Relaxed structures from a DFT study of interstitial Ru in HfO2 (P21/c)

They can include metastable forms and reference structures, such as a clean host or a free molecule. Learned potentials proposed many of the starting structures, and made any amorphous part.

A periodic cell (Hf48O96Ru, charge +3, net moment 1 μB), relaxed in HSE06:
145
Lattice="-4.2489 10.3633 -5.2169 4.2489 10.3633 5.2169 11.0918 -5.1816 -5.2374" pbc="T T T"
Hf 7.755 5.406 -8.926
O 6.183 6.521 -7.95
O 6.661 9.038 -7.754
O 6.692 3.861 -7.728
O 8.486 0.898 -7.019
O 3.358 6.012 -7.019
O 8.501 6.057 -7.035
O 8.479 11.254 -7.049
Hf 5.108 4.988 -6.78
Hf 5.081 10.146 -6.763
Hf 7.313 2.401 -6.32
Hf 2.187 7.539 -6.321
Hf 7.313 7.573 -6.334
O 3.943 3.422 -6.078
O 3.924 8.605 -6.076
O 9.02 -1.711 -6.027
O 9.156 3.461 -5.992
O -1.206 8.628 -6.026
O 9.024 8.659 -6.044
O 5.75 6.432 -5.36
O 10.846 -3.91 -5.334
O 5.748 1.263 -5.342
O 10.867 1.326 -5.337
O 0.624 6.399 -5.323
O 10.784 6.486 -5.288
O 0.614 11.598 -5.325
O 5.747 11.623 -5.343
O 10.846 11.63 -5.346
O 6.23 9.117 -5.166
O 6.208 3.919 -5.121
O 1.11 9.091 -5.129
O 8.013 1.759 -4.385
O 2.936 6.892 -4.436
O 8.011 6.943 -4.401
O -2.178 12.098 -4.417
O 2.927 12.065 -4.392
O 8.062 12.121 -4.44
Hf 4.677 7.936 -4.211
Hf 4.648 13.156 -4.153
Hf 9.788 13.189 -4.158
Hf 9.77 -2.357 -4.142
Hf 4.644 2.78 -4.144
Hf 9.687 2.752 -4.114
Hf -0.463 7.977 -4.14
Hf 9.729 8.014 -4.146
Hf -0.469 13.179 -4.148
Hf 6.932 10.584 -3.775
Hf 6.849 0.193 -3.684
Hf 11.997 0.231 -3.717
Hf 1.767 5.386 -3.712
Hf 6.872 5.387 -3.715
Hf 1.75 10.541 -3.741
Hf 11.969 10.594 -3.693
Hf 6.875 15.762 -3.7
Hf 11.748 5.446 -3.51
O 3.522 9.483 -3.464
O 8.639 9.569 -3.462
O 8.599 -0.831 -3.444
O 3.471 4.284 -3.444
O 8.616 4.344 -3.428
O -1.611 9.508 -3.409
O 3.478 14.654 -3.414
O 8.618 14.695 -3.447
O 5.265 1.321 -2.736
O 10.419 1.338 -2.729
O 0.193 6.503 -2.718
O 5.299 6.494 -2.743
O 0.232 11.705 -2.702
O 5.344 11.69 -2.728
O 10.425 11.731 -2.72
O 5.295 16.87 -2.709
O 10.303 6.58 -2.642
O 5.902 8.964 -2.604
O 5.773 -1.339 -2.513
O 5.78 3.814 -2.526
O 0.672 3.86 -2.508
O 10.862 3.855 -2.518
O 0.7 9.012 -2.536
O 10.906 9.05 -2.503
O 0.657 14.221 -2.503
O 5.787 14.207 -2.517
O 7.587 0.85 -1.799
O 2.476 0.855 -1.817
O 7.566 5.976 -1.785
O 2.525 6.06 -1.838
O 12.683 6.062 -1.782
O 2.537 11.207 -1.789
O 7.59 11.201 -1.818
O 2.495 16.393 -1.803
Hf 4.457 10.099 -1.736
Hf 4.237 4.951 -1.553
Hf 4.202 -0.224 -1.537
Hf -0.902 4.977 -1.513
Hf 9.274 4.961 -1.471
Hf -0.863 10.193 -1.548
Hf 9.334 10.158 -1.531
Hf 4.208 15.314 -1.529
Hf -0.914 15.355 -1.525
Hf 1.328 2.386 -1.086
Hf 6.417 2.356 -1.088
Hf 11.557 2.389 -1.094
Hf 1.32 7.516 -1.135
Hf 6.477 7.53 -1.101
Hf 1.246 12.834 -1.085
Hf 6.518 12.793 -1.132
Hf 1.334 17.911 -1.078
Hf 11.528 7.609 -1.036
O 13.279 3.48 -0.855
O 3.106 8.642 -0.873
O 8.144 3.424 -0.807
O 3.052 3.458 -0.819
O 8.195 8.601 -0.846
O 3.008 13.8 -0.783
O 4.869 6.424 -0.116
O 9.975 6.428 -0.08
O 5.421 9.058 0.042
O 0.639 9.333 0.01
Ru 2.557 10.363 -0.004
O 4.474 11.393 -0.019
O 5.359 3.914 0.099
O 10.459 3.922 0.097
O 0.241 3.964 0.097
O 10.455 9.113 0.114
O 5.338 14.219 0.09
O 0.244 14.302 0.107
O 0.251 19.491 0.099
O 7.05 12.084 0.745
O 2.105 6.926 0.774
O 7.182 6.886 0.798
O 12.282 6.939 0.829
O 2.062 17.268 0.81
O 2.008 12.084 0.864
Hf 3.868 7.893 1.076
Hf 8.892 7.971 1.088
Hf 3.794 13.21 1.126
Hf 6.028 5.372 1.516
Hf 5.976 10.533 1.539
O 2.619 4.333 1.794
O 2.577 9.519 1.78
O 7.705 9.487 1.789
O 2.589 14.667 1.829
O 4.457 6.505 2.494
O 4.413 11.714 2.527
O 4.881 9.021 2.693
Hf 3.364 10.186 3.732

A periodic cell (Hf48O96Ru, charge +2, net moment 2 μB), relaxed in HSE06:
145
Lattice="-4.2489 10.3633 -5.2169 4.2489 10.3633 5.2169 11.0918 -5.1816 -5.2374" pbc="T T T"
Hf 7.73 5.406 -8.921
O 6.168 6.532 -7.954
O 6.659 3.858 -7.726
O 6.667 9.036 -7.742
O 8.431 0.87 -7.023
O 3.349 6.028 -7.038
O 8.477 6.052 -7.04
O 8.492 11.238 -7.038
Hf 5.093 10.152 -6.768
Hf 5.085 4.974 -6.748
Hf 7.28 2.406 -6.271
Hf 2.231 7.576 -6.314
Hf 7.296 7.56 -6.326
O 9.029 -1.703 -6.066
O 3.936 3.432 -6.051
O 9.017 3.455 -6.034
O -1.222 8.631 -6.009
O 3.929 8.636 -6.037
O 9.031 8.632 -6.043
O 10.852 -3.92 -5.354
O 10.848 1.258 -5.36
O 0.629 6.434 -5.364
O 10.847 6.43 -5.351
O 5.744 11.619 -5.358
O 5.724 1.246 -5.302
O 5.732 6.436 -5.34
O 0.622 11.62 -5.326
O 10.811 11.639 -5.292
O 6.213 3.925 -5.105
O 1.11 9.114 -5.113
O 6.225 9.108 -5.123
O 8.038 1.733 -4.406
O 2.926 6.912 -4.421
O 8.027 6.908 -4.426
O -2.186 12.092 -4.415
O 2.94 12.089 -4.429
O 8.021 12.112 -4.412
Hf 9.786 -2.358 -4.16
Hf 4.677 13.138 -4.192
Hf 4.649 2.797 -4.129
Hf 9.766 2.811 -4.147
Hf -0.419 8.037 -4.12
Hf 4.661 7.984 -4.138
Hf 9.725 7.968 -4.149
Hf -0.467 13.165 -4.136
Hf 9.736 13.19 -4.146
Hf 6.933 15.767 -3.778
Hf 6.872 0.211 -3.694
Hf 11.998 0.216 -3.712
Hf 1.765 5.392 -3.715
Hf 6.863 5.392 -3.696
Hf 11.987 5.395 -3.721
Hf 1.775 10.59 -3.704
Hf 6.871 10.57 -3.715
Hf 11.736 10.583 -3.547
O 8.633 14.727 -3.454
O 8.599 -0.867 -3.436
O 3.465 4.306 -3.425
O 8.595 4.327 -3.438
O -1.641 9.487 -3.413
O 3.48 9.492 -3.423
O 8.608 9.516 -3.425
O 3.526 14.674 -3.44
O 5.359 16.864 -2.777
O 5.298 1.327 -2.712
O 10.431 1.337 -2.744
O 0.166 6.511 -2.75
O 5.29 6.508 -2.721
O 10.427 6.529 -2.747
O 0.188 11.695 -2.718
O 5.298 11.686 -2.737
O 10.306 11.75 -2.657
O 5.9 14.157 -2.589
O 5.779 -1.349 -2.499
O 0.624 3.846 -2.541
O 5.774 3.844 -2.502
O 10.908 3.854 -2.534
O 0.677 9.03 -2.507
O 5.788 9.012 -2.509
O 10.847 9.043 -2.469
O 0.699 14.215 -2.476
O 2.495 0.859 -1.805
O 7.611 0.854 -1.808
O 2.478 6.037 -1.82
O 7.607 6.048 -1.81
O 12.726 6.061 -1.833
O 2.506 11.239 -1.813
O 7.573 11.18 -1.792
O 2.599 16.434 -1.789
Hf 4.47 15.324 -1.699
Hf 9.334 4.969 -1.552
Hf 4.219 -0.214 -1.525
Hf -0.895 4.995 -1.511
Hf 4.208 4.964 -1.534
Hf -0.91 10.136 -1.521
Hf 4.227 10.138 -1.542
Hf 9.273 10.14 -1.469
Hf -0.899 15.333 -1.51
Hf 1.33 2.377 -1.089
Hf 6.44 2.37 -1.1
Hf 11.556 2.384 -1.117
Hf 6.42 7.539 -1.086
Hf 1.332 7.561 -1.089
Hf 11.556 7.564 -1.101
Hf 1.284 12.688 -1.105
Hf 6.469 12.717 -1.1
Hf 1.265 17.998 -1.08
O 3.07 13.815 -0.868
O 8.168 3.448 -0.84
O 3.043 3.457 -0.808
O 13.275 3.468 -0.827
O 3.052 8.633 -0.811
O 8.136 8.618 -0.796
O 4.864 6.422 -0.101
O 10 6.444 -0.144
O 4.868 11.618 -0.114
O 5.395 14.268 0.046
Ru 2.557 15.545 -0.004
O 0.25 3.94 0.092
O 5.358 3.923 0.114
O 10.482 3.935 0.056
O 0.243 9.106 0.1
O 5.353 9.101 0.108
O 10.454 9.1 0.115
O 0.236 14.292 0.138
O 0.245 19.471 0.105
O 2.071 6.906 0.799
O 7.176 6.884 0.82
O 12.319 6.926 0.767
O 2.087 12.095 0.783
O 7.18 12.076 0.798
O 2.044 17.275 0.859
Hf 3.784 7.986 1.08
Hf 8.899 7.98 1.072
Hf 3.848 13.091 1.071
Hf 6.009 5.368 1.502
Hf 6.026 10.56 1.519
O 2.636 4.325 1.811
O 2.619 9.503 1.796
O 7.729 9.483 1.804
O 2.515 14.655 1.78
O 4.49 6.516 2.532
O 4.45 11.69 2.489
O 4.913 9.036 2.719
Hf 3.337 10.166 3.689

A periodic cell (Hf48O96Ru, charge +1, net moment 1 μB), relaxed in HSE06:
145
Lattice="-4.2489 10.3633 -5.2169 4.2489 10.3633 5.2169 11.0918 -5.1816 -5.2374" pbc="T T T"
Hf 7.734 5.404 -8.928
O 6.169 6.527 -7.956
O 6.662 3.857 -7.727
O 6.661 9.034 -7.741
O 8.432 0.866 -7.004
O 3.357 6.033 -7.039
O 8.477 6.051 -7.04
O 8.487 11.234 -7.037
Hf 5.085 4.97 -6.751
Hf 5.093 10.153 -6.764
Hf 7.283 2.401 -6.278
Hf 2.228 7.574 -6.313
Hf 7.296 7.558 -6.326
O 9.022 -1.705 -6.041
O 3.935 3.432 -6.05
O 9.02 3.456 -6.037
O -1.215 8.634 -6.004
O 3.93 8.64 -6.033
O 9.018 8.634 -6.044
O 10.852 -3.917 -5.357
O 10.85 1.26 -5.355
O 10.846 6.428 -5.352
O 0.655 6.451 -5.363
O 5.743 11.619 -5.356
O 5.726 1.247 -5.304
O 5.731 6.435 -5.341
O 0.619 11.62 -5.328
O 10.793 11.634 -5.296
O 6.214 3.925 -5.107
O 1.111 9.116 -5.111
O 6.225 9.109 -5.122
O 8.037 1.736 -4.403
O 2.939 6.91 -4.419
O 8.027 6.904 -4.43
O -2.187 12.095 -4.418
O 2.937 12.088 -4.426
O 8.022 12.112 -4.413
Hf 9.782 -2.361 -4.156
Hf 9.729 7.97 -4.15
Hf 4.674 13.143 -4.185
Hf 4.646 2.798 -4.132
Hf 9.769 2.809 -4.149
Hf -0.435 8.022 -4.121
Hf 4.661 7.986 -4.137
Hf -0.467 13.168 -4.137
Hf 9.75 13.184 -4.148
Hf 6.924 15.762 -3.767
Hf 6.871 0.213 -3.693
Hf 11.998 0.216 -3.711
Hf 1.758 5.395 -3.721
Hf 6.864 5.391 -3.699
Hf 11.99 5.398 -3.723
Hf 1.769 10.585 -3.704
Hf 6.872 10.574 -3.712
Hf 11.78 10.572 -3.559
O 3.525 14.678 -3.459
O 8.595 -0.868 -3.429
O 3.47 4.31 -3.426
O 8.596 4.326 -3.44
O -1.631 9.504 -3.416
O 3.48 9.493 -3.423
O 8.6 9.511 -3.424
O 8.627 14.716 -3.449
O 5.361 16.871 -2.777
O 5.298 1.33 -2.713
O 10.428 1.336 -2.743
O 0.169 6.511 -2.744
O 5.296 6.51 -2.722
O 10.427 6.524 -2.749
O 0.19 11.7 -2.72
O 5.295 11.687 -2.736
O 10.321 11.745 -2.663
O 5.885 14.163 -2.583
O 5.779 -1.343 -2.497
O 5.777 3.845 -2.503
O 0.642 3.856 -2.537
O 10.907 3.85 -2.533
O 0.675 9.026 -2.506
O 5.787 9.017 -2.507
O 10.845 9.036 -2.469
O 0.696 14.215 -2.482
O 2.605 16.47 -1.858
O 2.493 0.862 -1.805
O 7.609 0.854 -1.806
O 2.484 6.043 -1.82
O 7.611 6.049 -1.817
O 12.729 6.06 -1.834
O 2.496 11.222 -1.81
O 7.579 11.191 -1.797
Hf 4.426 15.336 -1.687
Hf 9.335 4.967 -1.553
Hf 4.216 -0.217 -1.523
Hf -0.9 4.982 -1.514
Hf 4.208 4.965 -1.535
Hf -0.904 10.141 -1.522
Hf 4.223 10.14 -1.535
Hf 9.281 10.145 -1.479
Hf -0.893 15.331 -1.505
Hf 1.325 2.38 -1.096
Hf 6.437 2.372 -1.097
Hf 11.56 2.383 -1.114
Hf 6.424 7.542 -1.09
Hf 1.332 7.558 -1.089
Hf 11.558 7.559 -1.101
Hf 1.3 12.704 -1.104
Hf 6.456 12.723 -1.098
Hf 1.296 17.952 -1.064
O 3.102 13.77 -0.892
O 8.169 3.444 -0.843
O 3.041 3.459 -0.811
O 13.271 3.471 -0.827
O 3.052 8.631 -0.807
O 8.139 8.626 -0.801
O 4.866 6.425 -0.104
O 10 6.442 -0.146
O 4.873 11.611 -0.114
O 5.413 14.273 0.05
Ru 2.557 15.545 -0.004
O 0.248 3.937 0.095
O 5.356 3.92 0.109
O 10.479 3.933 0.058
O 0.246 9.106 0.102
O 5.354 9.097 0.11
O 10.455 9.102 0.117
O 0.21 14.275 0.138
O 0.241 19.477 0.105
O 2.073 6.903 0.802
O 7.183 6.886 0.795
O 12.315 6.918 0.772
O 2.08 12.092 0.779
O 7.184 12.073 0.798
O 2.011 17.319 0.884
Hf 3.789 7.983 1.088
Hf 8.897 7.985 1.072
Hf 3.818 13.137 1.055
Hf 6.014 5.38 1.505
Hf 6.013 10.567 1.52
O 2.63 4.319 1.812
O 2.621 9.5 1.796
O 7.726 9.484 1.805
O 2.509 14.619 1.849
O 4.471 6.507 2.529
O 4.445 11.701 2.484
O 4.918 9.025 2.724
Hf 3.35 10.159 3.688

A periodic cell (Hf48O96Ru), relaxed in HSE06:
145
Lattice="-4.2489 10.3633 -5.2169 4.2489 10.3633 5.2169 11.0918 -5.1816 -5.2374" pbc="T T T"
Hf 7.746 5.398 -8.933
O 6.175 6.52 -7.966
O 6.656 9.03 -7.751
O 6.649 3.849 -7.749
O 8.479 11.239 -7.054
O 8.473 0.856 -7.045
O 3.367 6.048 -7.031
O 8.471 6.047 -7.038
Hf 5.1 4.98 -6.765
Hf 5.086 10.146 -6.77
Hf 7.279 2.363 -6.338
Hf 2.187 7.551 -6.308
Hf 7.309 7.566 -6.33
O 9.027 -1.733 -6.051
O 8.966 3.445 -6.059
O 3.949 3.483 -6.017
O -1.205 8.641 -6.03
O 3.911 8.635 -6.048
O 9.015 8.655 -6.047
O 10.852 -3.922 -5.358
O 5.736 6.443 -5.355
O 5.751 11.622 -5.367
O 10.854 11.629 -5.362
O 5.716 1.246 -5.343
O 10.847 1.232 -5.35
O 0.615 6.444 -5.327
O 10.75 6.447 -5.311
O 0.62 11.61 -5.318
O 6.224 9.114 -5.155
O 6.237 3.932 -5.121
O 11.171 3.858 -5.089
O 1.106 9.105 -5.101
O 8.004 1.695 -4.448
O 2.934 6.904 -4.423
O 8.017 6.93 -4.415
O -2.175 12.084 -4.413
O 2.94 12.065 -4.43
O 8.066 12.093 -4.448
Hf 9.768 -2.373 -4.158
Hf 4.664 7.974 -4.17
Hf 9.779 13.179 -4.16
Hf 4.674 2.816 -4.126
Hf 9.693 2.767 -4.141
Hf -0.466 7.987 -4.132
Hf 9.757 7.992 -4.147
Hf -0.456 13.162 -4.123
Hf 4.65 13.168 -4.144
Hf 6.918 10.578 -3.76
Hf 6.854 0.198 -3.702
Hf 11.991 0.221 -3.73
Hf 1.756 5.401 -3.694
Hf 6.869 5.399 -3.71
Hf 1.766 10.566 -3.697
Hf 11.997 10.576 -3.719
Hf 6.871 15.76 -3.697
Hf 11.794 5.346 -3.632
O 8.589 -0.868 -3.438
O 3.48 4.323 -3.414
O 8.578 4.315 -3.417
O -1.629 9.498 -3.409
O 3.517 9.498 -3.441
O 8.62 9.52 -3.446
O 3.477 14.664 -3.409
O 8.587 14.669 -3.427
O 5.367 11.696 -2.785
O 5.307 1.33 -2.715
O 10.421 1.327 -2.749
O 0.191 6.53 -2.714
O 5.293 6.511 -2.733
O 10.326 6.545 -2.682
O 0.213 11.681 -2.688
O 10.419 11.699 -2.749
O 5.299 16.874 -2.714
O 5.877 8.991 -2.57
O 5.78 -1.341 -2.499
O 0.679 3.838 -2.508
O 5.785 3.844 -2.498
O 10.84 3.838 -2.472
O 0.683 9.039 -2.48
O 10.914 9.03 -2.516
O 0.667 14.199 -2.491
O 5.784 14.21 -2.501
O 2.614 11.312 -1.866
O 2.498 0.866 -1.818
O 7.619 0.873 -1.824
O 7.586 6.018 -1.8
O 12.677 6.025 -1.799
O 2.487 6.053 -1.796
O 7.628 11.226 -1.833
O 2.493 16.402 -1.798
Hf 4.411 10.181 -1.645
Hf 4.211 -0.216 -1.531
Hf -0.895 4.96 -1.533
Hf 4.211 4.969 -1.528
Hf 9.294 4.965 -1.493
Hf -0.911 10.133 -1.496
Hf 9.339 10.142 -1.539
Hf -0.895 15.337 -1.531
Hf 4.217 15.319 -1.515
Hf 1.333 2.377 -1.093
Hf 6.429 2.363 -1.088
Hf 11.557 2.374 -1.106
Hf 6.452 7.546 -1.099
Hf 1.307 7.567 -1.075
Hf 11.544 7.559 -1.089
Hf 6.51 12.77 -1.106
Hf 1.323 17.927 -1.1
Hf 1.296 12.738 -1.047
O 3.101 8.615 -0.87
O 8.142 3.45 -0.8
O 3.054 3.45 -0.804
O 13.272 3.469 -0.822
O 8.184 8.614 -0.831
O 3.04 13.797 -0.8
O 5.036 11.663 -0.166
O 4.874 6.435 -0.113
O 9.979 6.428 -0.095
Ru 2.594 10.444 0.034
O 0.249 3.917 0.102
O 5.354 3.918 0.115
O 10.457 3.92 0.115
O 5.439 9.09 0.059
O 10.468 9.098 0.105
O 0.23 14.3 0.101
O 5.361 14.31 0.102
O 0.246 19.481 0.093
O 2.077 6.928 0.794
O 7.188 6.887 0.8
O 12.293 6.908 0.798
O 7.236 12.098 0.812
O 2.058 17.284 0.799
O 1.953 12.213 0.929
Hf 3.822 7.989 1.053
Hf 8.898 7.977 1.081
Hf 3.796 13.155 1.07
Hf 6.01 5.386 1.524
Hf 6.022 10.591 1.487
O 2.622 4.321 1.791
O 7.731 9.494 1.79
O 2.645 14.706 1.781
O 2.519 9.436 1.861
O 4.448 6.524 2.483
O 4.439 11.693 2.482
O 4.903 9.043 2.681
Hf 3.343 10.163 3.695

A periodic cell (Hf48O96Ru), relaxed in HSE06:
145
Lattice="-4.2489 10.3633 -5.2169 4.2489 10.3633 5.2169 11.0918 -5.1816 -5.2374" pbc="T T T"
Hf 7.748 5.398 -8.941
O 6.168 6.501 -7.973
O 6.632 9.014 -7.753
O 6.662 3.851 -7.727
O 8.48 0.884 -7.064
O 3.413 6.127 -7.061
O 8.481 6.045 -7.047
O 8.457 11.123 -7.046
Hf 5.098 4.955 -6.752
Hf 5.076 10.116 -6.758
Hf 7.302 2.37 -6.329
Hf 7.301 7.546 -6.334
Hf 2.177 7.57 -6.279
O 9.025 8.627 -6.066
O 8.945 -1.661 -5.972
O 3.89 3.505 -5.985
O 9.023 3.453 -6.031
O -1.201 8.634 -6.022
O 3.886 8.668 -5.991
O 10.889 -3.921 -5.371
O 10.866 6.434 -5.374
O 10.848 1.236 -5.349
O 5.739 1.264 -5.347
O 0.621 6.434 -5.302
O 5.742 6.434 -5.342
O 0.651 11.625 -5.345
O 5.737 11.594 -5.346
O 10.876 11.574 -5.337
O 6.237 3.92 -5.112
O 1.099 9.101 -5.097
O 6.22 9.09 -5.127
O 8.052 6.889 -4.454
O 8.07 1.686 -4.448
O 2.941 6.882 -4.418
O -2.159 12.079 -4.42
O 2.949 12.083 -4.432
O 8.056 12.053 -4.441
Hf 9.76 -2.401 -4.187
Hf 9.755 2.793 -4.159
Hf 9.747 8.011 -4.175
Hf -0.445 13.164 -4.151
Hf 4.659 2.817 -4.133
Hf -0.469 7.978 -4.124
Hf 4.655 7.979 -4.137
Hf 4.64 13.173 -4.144
Hf 9.773 13.156 -4.149
Hf 12.003 5.449 -3.755
Hf 6.865 0.208 -3.704
Hf 11.99 0.186 -3.731
Hf 1.753 5.392 -3.676
Hf 6.893 5.4 -3.701
Hf 1.764 10.573 -3.705
Hf 6.849 10.574 -3.707
Hf 11.98 10.567 -3.719
Hf 6.818 15.747 -3.603
O 8.529 -0.978 -3.388
O 3.473 4.303 -3.395
O 8.639 4.307 -3.399
O -1.632 9.489 -3.407
O 3.474 9.479 -3.413
O 8.555 9.483 -3.422
O 3.483 14.692 -3.418
O 8.544 14.583 -3.341
O 10.391 6.554 -2.8
O 5.323 1.341 -2.731
O 10.429 1.342 -2.746
O 0.187 6.513 -2.709
O 5.314 6.51 -2.732
O 0.196 11.69 -2.739
O 5.301 11.706 -2.738
O 10.415 11.704 -2.743
O 5.284 16.903 -2.656
O 5.785 -1.323 -2.488
O 0.658 3.848 -2.484
O 5.807 3.855 -2.508
O 0.675 9.028 -2.487
O 5.78 9.033 -2.508
O 10.859 9.058 -2.539
O 0.682 14.206 -2.522
O 5.762 14.221 -2.468
O 11.036 3.891 -2.406
O 12.949 6.345 -2.038
O 2.512 0.875 -1.805
O 7.644 0.887 -1.841
O 2.502 6.052 -1.796
O 7.625 6.094 -1.828
O 2.514 11.242 -1.845
O 7.616 11.267 -1.836
O 2.482 16.411 -1.803
Hf 4.215 -0.21 -1.519
Hf -0.924 4.948 -1.517
Hf 4.23 4.971 -1.528
Hf 9.36 5.041 -1.514
Hf -0.895 10.143 -1.525
Hf 4.213 10.148 -1.531
Hf 9.31 10.161 -1.539
Hf -0.87 15.31 -1.537
Hf 4.194 15.341 -1.501
Hf 11.598 2.262 -1.11
Hf 1.348 2.376 -1.097
Hf 6.47 2.388 -1.103
Hf 1.32 7.551 -1.079
Hf 6.436 7.574 -1.085
Hf 11.452 7.577 -1.107
Hf 1.331 12.734 -1.119
Hf 6.442 12.747 -1.085
Hf 1.315 17.919 -1.079
O 13.459 3.217 -0.919
O 3.057 3.463 -0.81
O 8.189 3.484 -0.802
Ru 12.003 5.042 -0.843
O 3.033 8.645 -0.804
O 8.12 8.696 -0.787
O 3.038 13.835 -0.808
O 4.861 6.444 -0.121
O 4.885 11.629 -0.137
O 9.79 6.527 -0.026
O 0.22 3.897 0.114
O 5.373 3.932 0.094
O 10.515 3.911 0.147
O 0.23 9.1 0.134
O 5.338 9.119 0.097
O 10.449 9.111 0.107
O 0.247 14.266 0.094
O 5.343 14.289 0.13
O 0.265 19.473 0.125
O 12.384 6.643 0.596
O 2.112 12.052 0.701
O 2.056 6.904 0.819
O 7.129 6.95 0.827
O 7.197 12.086 0.788
O 2.075 17.254 0.803
Hf 3.78 7.988 1.084
Hf 8.873 8.002 1.112
Hf 3.789 13.163 1.076
Hf 6.004 5.406 1.514
Hf 6.023 10.582 1.498
O 2.627 4.304 1.776
O 2.623 9.514 1.784
O 7.726 9.533 1.816
O 2.591 14.639 1.819
O 4.426 6.507 2.496
O 4.495 11.697 2.464
O 4.956 9.014 2.697
Hf 3.422 10.158 3.642

A periodic cell (Hf48O96Ru, charge -1, net moment 1 μB), relaxed in HSE06:
145
Lattice="-4.2489 10.3633 -5.2169 4.2489 10.3633 5.2169 11.0918 -5.1816 -5.2374" pbc="T T T"
Hf 7.756 5.395 -8.928
O 6.179 6.518 -7.967
O 6.649 3.851 -7.75
O 6.658 9.027 -7.756
O 8.482 11.242 -7.058
O 8.475 0.853 -7.046
O 3.368 6.048 -7.025
O 8.48 6.049 -7.036
Hf 5.107 4.985 -6.765
Hf 5.089 10.143 -6.774
Hf 7.285 2.366 -6.339
Hf 2.182 7.552 -6.306
Hf 7.319 7.565 -6.329
O 8.966 3.443 -6.062
O 3.91 8.633 -6.053
O 9.026 -1.732 -6.048
O 3.96 3.488 -6.016
O -1.21 8.641 -6.031
O 9.012 8.667 -6.046
O 10.85 -3.924 -5.358
O 5.735 6.444 -5.359
O 5.75 11.623 -5.373
O 10.849 11.629 -5.363
O 5.715 1.246 -5.344
O 10.843 1.226 -5.348
O 0.612 6.445 -5.327
O 10.68 6.466 -5.284
O 0.621 11.607 -5.32
O 6.223 9.119 -5.166
O 11.142 3.845 -5.07
O 6.241 3.934 -5.121
O 1.106 9.103 -5.107
O 7.996 1.692 -4.448
O 2.93 6.911 -4.417
O 8 6.948 -4.404
O -2.175 12.083 -4.413
O 2.938 12.069 -4.43
O 8.064 12.098 -4.448
Hf 9.774 -2.373 -4.159
Hf 4.668 7.98 -4.168
Hf 9.779 13.181 -4.16
Hf 4.671 2.814 -4.126
Hf 9.682 2.762 -4.132
Hf -0.467 7.987 -4.131
Hf 9.76 7.998 -4.138
Hf -0.449 13.159 -4.121
Hf 4.648 13.17 -4.141
Hf 6.914 10.575 -3.762
Hf 6.849 0.195 -3.7
Hf 11.997 0.231 -3.737
Hf 1.754 5.402 -3.693
Hf 6.868 5.401 -3.71
Hf 1.783 10.557 -3.695
Hf 11.999 10.573 -3.721
Hf 6.867 15.763 -3.691
Hf 11.768 5.354 -3.629
O 3.54 9.51 -3.453
O 8.588 -0.868 -3.439
O 3.481 4.326 -3.419
O 8.574 4.318 -3.418
O -1.624 9.497 -3.405
O 8.627 9.54 -3.449
O 3.474 14.664 -3.406
O 8.585 14.671 -3.424
O 5.387 11.711 -2.792
O 10.423 11.702 -2.75
O 5.307 1.329 -2.714
O 10.421 1.32 -2.749
O 0.185 6.526 -2.716
O 5.286 6.508 -2.738
O 10.301 6.557 -2.658
O 0.216 11.672 -2.691
O 5.298 16.879 -2.708
O 5.904 8.986 -2.59
O 5.777 -1.339 -2.498
O 0.679 3.835 -2.511
O 5.782 3.841 -2.498
O 10.818 3.832 -2.456
O 0.691 9.027 -2.5
O 10.919 9.035 -2.51
O 0.661 14.19 -2.494
O 5.784 14.222 -2.498
O 2.641 11.293 -1.872
O 2.488 0.864 -1.822
O 7.619 0.872 -1.824
O 2.474 6.033 -1.791
O 7.578 6.003 -1.799
O 12.665 6.032 -1.794
O 7.631 11.225 -1.83
O 2.49 16.402 -1.795
Hf 4.437 10.189 -1.619
Hf 4.2 -0.216 -1.537
Hf -0.89 4.959 -1.535
Hf 4.206 4.97 -1.527
Hf 9.291 4.968 -1.485
Hf -0.876 10.138 -1.483
Hf 9.337 10.142 -1.538
Hf -0.887 15.335 -1.535
Hf 4.207 15.312 -1.511
Hf 1.331 2.374 -1.096
Hf 6.426 2.362 -1.087
Hf 11.557 2.373 -1.107
Hf 6.445 7.544 -1.11
Hf 1.316 7.581 -1.069
Hf 11.537 7.563 -1.08
Hf 6.523 12.781 -1.116
Hf 1.314 17.929 -1.106
Hf 1.288 12.692 -1.032
O 3.134 8.566 -0.923
O 3.059 3.442 -0.807
O 8.141 3.445 -0.8
O 13.267 3.474 -0.818
O 8.205 8.595 -0.844
O 3.037 13.785 -0.802
O 5.064 11.697 -0.178
O 4.878 6.427 -0.114
O 9.982 6.424 -0.082
O 5.524 9.077 0.036
Ru 2.557 10.365 -0.005
O 0.253 3.916 0.1
O 5.355 3.914 0.116
O 10.455 3.92 0.125
O 10.469 9.098 0.112
O 0.235 14.298 0.103
O 5.362 14.317 0.101
O 0.244 19.481 0.092
O 2.076 6.94 0.792
O 7.193 6.876 0.798
O 12.295 6.91 0.805
O 7.239 12.1 0.814
O 2.054 17.283 0.797
O 1.977 12.161 0.914
Hf 3.825 8.033 1.022
Hf 8.886 7.978 1.081
Hf 3.797 13.143 1.059
Hf 6.001 5.39 1.525
Hf 5.989 10.586 1.472
O 2.623 4.322 1.785
O 7.725 9.494 1.789
O 2.64 14.692 1.78
O 2.473 9.433 1.862
O 4.452 6.535 2.483
O 4.423 11.698 2.49
O 4.897 9.053 2.681
Hf 3.33 10.168 3.685
